Relaxed structures: Te2As2Se

In Te2As2Se, every As atom was replaced by P or Bi. Each began in the structure of Te2As2Se, and the atoms and the lattice relaxed within its symmetry.

Te2As2Se (R-3m), relaxed in HSE06+D3 (VASP):
{"group": "R-3m", "cell": {"a": 3.923, "c": 29.219}, "sites": [["As", "6c", 0, 0, 0.3901], ["Se", "3a", 0, 0, 0], ["Te", "6c", 0, 0, 0.2217]]}

Te2As2Se (R-3m), relaxed in PBEsol+D3 (SIESTA):
{"group": "R-3m", "cell": {"a": 3.981, "c": 28.092}, "sites": [["As", "6c", 0, 0, 0.3925], ["Se", "3a", 0, 0, 0], ["Te", "6c", 0, 0, 0.216]]}

Te2P2Se (R-3m), relaxed in rev-vdW-DF2 (VASP):
{"group": "R-3m", "cell": {"a": 3.837, "c": 28.564}, "sites": [["P", "6c", 0, 0, 0.3891], ["Se", "3a", 0, 0, 0], ["Te", "6c", 0, 0, 0.2221]]}

Te2P2Se (R-3m), relaxed in r2SCAN+D3(BJ) (VASP):
{"group": "R-3m", "cell": {"a": 3.805, "c": 28.887}, "sites": [["P", "6c", 0, 0, 0.3881], ["Se", "3a", 0, 0, 0], ["Te", "6c", 0, 0, 0.2245]]}

Te2P2Se (R-3m), relaxed in PBEsol+D3 (SIESTA):
{"group": "R-3m", "cell": {"a": 3.817, "c": 27.99}, "sites": [["P", "6c", 0, 0, 0.3895], ["Se", "3a", 0, 0, 0], ["Te", "6c", 0, 0, 0.2205]]}

Te2Bi2Se (R-3m), relaxed in PBEsol+D3 (SIESTA):
{"group": "R-3m", "cell": {"a": 4.313, "c": 29.149}, "sites": [["Bi", "6c", 0, 0, 0.3959], ["Se", "3a", 0, 0, 0], ["Te", "6c", 0, 0, 0.2104]]}

Te2P2Se (R-3m), held on the lattice of Te2As2Se, relaxed in HSE06+D3 (VASP):
{"group": "R-3m", "cell": {"a": 3.923, "c": 29.248}, "sites": [["P", "6c", 0, 0, 0.3862], ["Se", "3a", 0, 0, 0], ["Te", "6c", 0, 0, 0.2291]]}

Te2P2Se (R-3m), held on the lattice of Te2As2Se, relaxed in rev-vdW-DF2 (VASP):
{"group": "R-3m", "cell": {"a": 3.984, "c": 28.986}, "sites": [["P", "6c", 0, 0, 0.3877], ["Se", "3a", 0, 0, 0], ["Te", "6c", 0, 0, 0.2256]]}

Te2P2Se (R-3m), held on the lattice of Te2As2Se, relaxed in r2SCAN+D3(BJ) (VASP):
{"group": "R-3m", "cell": {"a": 3.945, "c": 29.399}, "sites": [["P", "6c", 0, 0, 0.3866], ["Se", "3a", 0, 0, 0], ["Te", "6c", 0, 0, 0.2281]]}

Te2P2Se (R-3m), held on the lattice of Te2As2Se, relaxed in PBEsol+D3 (SIESTA):
{"group": "R-3m", "cell": {"a": 3.981, "c": 28.089}, "sites": [["P", "6c", 0, 0, 0.3885], ["Se", "3a", 0, 0, 0], ["Te", "6c", 0, 0, 0.2231]]}
